Relaxed structures: Fm-3m Co(110) on Fm-3m PbSe(110)

3 cells of Co(110) on 1 of PbSe(110), with [1-1-2] along [1-10]; the film is strained by +1.3% and +1.3% in the plane and −1.4% along its normal. The learned potential PET-MAD placed the film on the substrate, for up to three pairs of terminations. DFT then relaxed up to 6 Å on each side of the interface, with the rest of the substrate held and the rest of the film rigid, and the same atoms of each slab alone.

The strained slab of Fm-3m Co(110) alone (Co30), relaxed in r2SCAN+rVV10:
30
Lattice="4.3452 0 0 0 6.145 0 0 0 24" pbc="T T F"
Co 3.827 0.244 6.621
Co 0.931 2.292 6.621
Co 2.379 4.341 6.621
Co 1.655 0.244 7.66
Co 3.103 2.292 7.66
Co 0.206 4.34 7.66
Co 3.827 0.244 8.923
Co 0.93 2.292 8.923
Co 2.379 4.34 8.923
Co 1.655 0.244 10.137
Co 3.103 2.292 10.137
Co 0.206 4.34 10.137
Co 3.827 0.244 11.375
Co 0.93 2.292 11.375
Co 2.379 4.34 11.375
Co 1.655 0.244 12.61
Co 3.103 2.292 12.61
Co 0.206 4.34 12.61
Co 3.827 0.244 13.831
Co 0.93 2.292 13.831
Co 2.379 4.34 13.831
Co 1.655 0.244 15.051
Co 3.103 2.292 15.051
Co 0.206 4.34 15.051
Co 3.827 0.244 16.272
Co 0.93 2.292 16.272
Co 2.379 4.34 16.272
Co 1.655 0.244 17.492
Co 3.103 2.292 17.492
Co 0.206 4.34 17.492
